Tetragonal FePt6Ag from first principles

FePt6Ag was derived from FePt6Cu (Fm-3m; itself a constructed crystal) by replacing Cu by Ag.

We optimised the atoms and lattice with plane-wave PBEsol in VASP, keeping the symmetry. We then ran r2SCAN (VASP) on the result. For comparison we relaxed it with the machine-learned potential MACE-MPA-0.

Computing times, on virtual CPUs of a shared AMD EPYC server
Method | k-points | One run
PBEsol (VASP) | 6×6×4 | not given
r2SCAN (VASP) | 6×6×4 | not given
MACE-MPA-0 | n/a | under 1 s on 1 CPU
PBEsol+DMFT (w2dynamics) | 8×8×8 | 8.4 min on 8 CPUs
One run is the wall time to compute the 16-atom cell from scratch, at fixed geometry with those k-points, plus any analysis of its bands, orbitals and charges, which differs between methods. DMFT's k-points and times are for primitive cells, which can have fewer atoms, and one run covers its bands and all the iterations of its loop.

The relaxed crystal lies within 0.1 Å of the higher symmetry Fm-3m. In a test of crystals so near a higher symmetry, about one in twenty had stopped over 1 meV per atom short of its minimum. The density of states is a broadened average over interpolated bands, and can be 20% or more from the value at the Fermi level itself. Bulk FePt6Ag was computed with one antiparallel order, which can lower its symmetry. At its relaxed geometry under PBEsol, the parallel order ends about 40 meV per magnetic atom higher, and no other order was tried.

Property | Method and value
Formation energy (eV/atom) | PBEsol gives −0.057, MACE-MPA-0 gives −0.063
Volume per atom (Å³) | PBEsol gives 14.79, MACE-MPA-0 gives 15.46
Bulk modulus (GPa) | MACE-MPA-0 gives 218
Density of states within 0.4 eV of E_F (states/eV per atom) | PBEsol gives 1.02, r2SCAN gives 0.89

It has no band gap in PBEsol, and the states at the Fermi level are mainly Pt d. The force field EAM disagrees on the bulk modulus, giving 275 GPa. Dynamical mean-field theory (PBEsol+DMFT in w2dynamics; U = 6.6 eV and J = 0.82 eV on Fe d) describes the paramagnet at 600 K. Such results depend on U and J. The paramagnet is a metal whose carriers scatter strongly off the large moments of Fe, so no mass enhancement is given. It has unscreened d moments of up to 3.0 μB.

At 0 K, MACE-MPA-0 finds no imaginary vibration in a supercell of 64 atoms.

The crystal is tetragonal (I4/mmm). Its 16-atom cell in fractional coordinates:
a, b, c = 5.514, 5.514, 7.782 Å; α, β, γ = 90°, 90°, 90°
Fe 0 0 0
Fe 0.5 0.5 0.5
Ag 0 0 0.5
Ag 0.5 0.5 0
Pt 0 0.5 0
Pt 0.25 0.25 0.75
Pt 0 0.5 0.5
Pt 0.75 0.75 0.75
Pt 0.75 0.25 0.75
Pt 0.25 0.75 0.75
Pt 0.5 0 0.5
Pt 0.75 0.75 0.25
Pt 0.5 0 0
Pt 0.25 0.25 0.25
Pt 0.25 0.75 0.25
Pt 0.75 0.25 0.25